Relaxed surfaces of MoLi3O5H (P-1)

Miller indices refer to the conventional cell with roughly a = 5.1 Å, b = 7.6 Å, c = 5.3 Å, alpha = 106.1°, beta = 97.5°, gamma = 107.9°. A slab's termination, or an adsorbate's site, needn't be the most stable one. Unless it was free, the lattice is the bulk crystal's, which may come from another functional.

A (11-1) slab (8 H, 24 Li, 8 Mo and 40 O atoms), relaxed in r2SCAN:
80
Lattice="6.8268 0 0 0.1255 7.9427 0 0 0 27.2204" pbc="T T F"
H 5.804 2.202 6.949
Li 5.61 4.914 7.322
O 5.898 6.931 7.288
O 5.62 3.025 7.407
O 3.587 1.287 7.647
O 3.793 4.732 7.923
Li 3.892 7.27 7.896
Mo 3.72 2.925 8.35
O 1.669 6.985 8.389
O 1.932 3.023 8.74
Li 1.791 1.006 8.767
Li 1.968 5.055 8.782
Mo 6.75 7.01 8.822
Li 6.724 2.935 9.155
O 6.589 5.199 9.235
O 6.678 0.872 9.349
O 4.712 7.098 9.697
Li 4.606 5.207 9.843
H 4.472 0.055 10.023
O 4.419 2.885 9.961
Li 2.337 2.813 10.744
O 2.493 5.015 10.706
H 2.624 7.887 10.684
O 2.241 0.872 10.761
O 0.299 7.051 11.085
O 0.359 2.741 11.204
Li 0.344 5.007 11.196
Mo 0.204 0.904 11.545
O 4.98 4.95 11.843
Li 5.155 2.948 11.906
O 5.283 0.953 12.021
Li 5.239 6.909 12.037
Mo 3.236 4.99 12.316
Li 3.108 0.926 12.624
O 3.05 3.172 12.656
O 3.283 6.817 12.765
O 1.198 5.047 13.103
O 0.931 0.933 13.166
Li 1.012 3.109 13.17
H 0.951 5.978 13.165
Li 5.743 0.798 14.051
O 5.824 2.974 14.054
H 5.929 5.872 14.055
O 5.682 6.802 14.117
O 3.597 5.033 14.455
O 3.705 0.735 14.564
Li 3.647 2.981 14.596
Mo 3.644 6.86 14.905
O 1.471 2.954 15.2
Li 1.641 4.941 15.184
Li 1.6 0.96 15.315
O 1.9 6.9 15.378
Mo 6.551 3.003 15.676
O 6.396 1.166 16.017
Li 6.537 6.843 16.025
O 6.581 4.799 16.135
Li 4.418 1.094 16.477
O 4.513 3.036 16.459
H 4.256 3.963 16.537
O 4.387 6.835 16.515
H 2.283 3.852 17.198
O 2.336 1.022 17.259
Li 2.274 6.643 17.377
O 2.168 4.752 17.523
O 0.077 3.035 17.871
O 0.291 6.651 17.985
Li 0.031 0.972 18.065
Mo 0.13 4.84 18.399
Li 4.912 6.795 18.438
O 4.823 0.885 18.48
Li 4.964 2.902 18.453
O 5.212 4.865 18.832
Mo 3.034 0.982 18.871
Li 2.988 4.58 19.324
O 3.088 7.118 19.297
O 3.168 2.62 19.574
O 1.135 0.882 19.813
O 0.982 4.919 19.932
Li 1.27 6.936 19.899
H 0.951 1.705 20.271

A (1-11) slab (8 H, 24 Li, 8 Mo and 40 O atoms), relaxed in r2SCAN:
80
Lattice="7.7527 0 0 3.7509 6.8621 0 0 0 27.8198" pbc="T T F"
O 3.633 2.112 6.513
O 10.199 4.735 6.922
Li 9.472 6.352 7.416
Mo 3.5 3.474 7.554
H 7.769 0.211 7.915
O 5.152 4.043 7.924
Li 6.433 2.58 8.127
O 6.996 0.738 8.155
Li 6.552 5.053 8.737
O 7.762 3.565 8.895
H 8.547 4.119 8.886
O 2.036 0.064 8.995
Li 8.775 1.957 8.952
O 2.872 2.84 9.139
O 8.636 6.352 9.247
Li 3.686 1.138 9.512
O 5.564 1.953 10.143
Mo 6.214 0.218 10.201
O 3.484 5.688 10.211
Li 4.335 3.762 10.349
O 8.043 1.195 10.689
Li 7.148 3.133 10.714
Mo 5.346 6.685 10.707
O 5.938 4.941 10.888
H 9.297 3.286 11.363
O 3.009 0.621 11.462
Li 7.814 5.637 11.634
O 8.727 3.968 11.734
O 9.451 6.767 11.899
Li 4.844 1.669 12.226
Li 10.523 5.129 12.177
O 3.852 3.433 12.374
O 4.592 6.31 12.721
Li 5.507 4.616 12.873
H 0.282 0.193 12.97
O 6.594 2.69 12.958
Li 2.505 0.372 13.521
O 7.368 5.249 13.582
O 1.545 2.154 13.685
Mo 7.997 3.482 13.688
Mo 3.444 3.219 14.132
O 9.895 4.547 14.134
O 4.072 1.451 14.238
Li 8.935 6.329 14.298
H 11.158 6.507 14.85
Li 5.933 2.085 14.947
O 4.847 4.01 14.862
O 6.849 0.39 15.099
O 7.588 3.267 15.446
Li 0.917 1.571 15.643
Li 6.596 5.032 15.594
O 5.74 6.795 15.921
O 2.713 2.732 16.086
Li 3.626 1.063 16.186
O 8.431 6.079 16.358
H 2.143 3.414 16.457
O 5.503 1.759 16.932
Mo 6.094 0.015 17.113
Li 4.292 3.567 17.105
O 3.398 5.505 17.131
Li 7.106 2.939 17.471
O 7.956 1.013 17.608
Mo 5.226 6.482 17.619
O 5.876 4.747 17.676
Li 7.754 5.562 18.308
O 2.804 0.348 18.572
O 8.568 3.86 18.681
O 9.404 6.636 18.825
H 2.893 2.581 18.934
O 3.678 3.135 18.925
Li 2.665 4.744 18.867
Li 4.888 1.647 19.083
Li 5.008 4.12 19.693
O 4.444 5.962 19.665
O 6.288 2.657 19.896
H 3.671 6.489 19.905
Mo 7.94 3.226 20.265
Li 1.968 0.348 20.404
O 1.241 1.965 20.898
O 7.808 4.589 21.307

A (100) slab (6 H, 18 Li, 6 Mo and 30 O atoms), relaxed in r2SCAN:
60
Lattice="5.255 0 0 -2.1213 7.2995 0 0 0 29.5555" pbc="T T F"
O -1.023 5.847 7.279
H 3.933 0.348 7.592
Li 0.791 5.302 8.109
O 1.705 6.882 8.158
Mo -1.721 6.087 8.833
O 2.473 4.57 9.105
O 0.844 0.606 9.244
Li 1.87 2.492 9.398
O -0.292 5.449 9.812
Li 2.72 0.006 9.871
O 3.534 1.846 10.171
Li 4.114 3.777 10.314
O 2.383 6.692 10.793
O 0.746 2.721 10.933
Li 1.479 4.841 10.9
Mo -0.294 1.142 11.07
O 1.528 0.371 11.931
H -0.658 6.709 11.915
Li 2.446 2.041 12.002
O 3.329 4.045 12.042
O 4.41 1.442 12.739
H 1.055 6.051 12.814
Li 0.075 3.354 12.854
O 0.937 5.096 12.874
Mo 2.779 4.298 13.709
Li 0.895 0.65 13.848
O 1.759 2.744 13.864
O 3.211 6.09 14.037
O -1.037 3.661 14.598
Li 3.502 1.808 14.778
Li -0.186 5.458 14.778
O 0.665 7.255 14.958
O 1.672 4.826 15.518
O -0.01 0.873 15.692
Li 0.854 2.967 15.707
Mo 2.104 6.619 15.847
Li 1.674 0.262 16.702
H 3.827 4.865 16.742
O -1.309 5.821 16.682
O 2.594 2.175 16.816
O 1.553 6.872 17.514
Li 4.558 1.575 17.553
O 0.221 3.246 17.625
H 0.286 4.208 17.64
Mo 2.043 2.475 18.486
O 1.003 0.895 18.622
Li 3.404 6.075 18.655
O 2.5 4.224 18.763
Li 0.768 7.139 19.242
O 3.47 1.771 19.384
Li -0.971 3.61 19.685
O -0.081 5.467 19.744
Li -0.121 1.125 20.157
O 0.905 3.011 20.312
O 2.409 6.346 20.45
Mo 1.349 4.829 20.722
O 3.178 4.034 21.398
Li -1.163 5.614 21.447
H 3.071 3.269 21.964
O 0.651 5.07 22.276
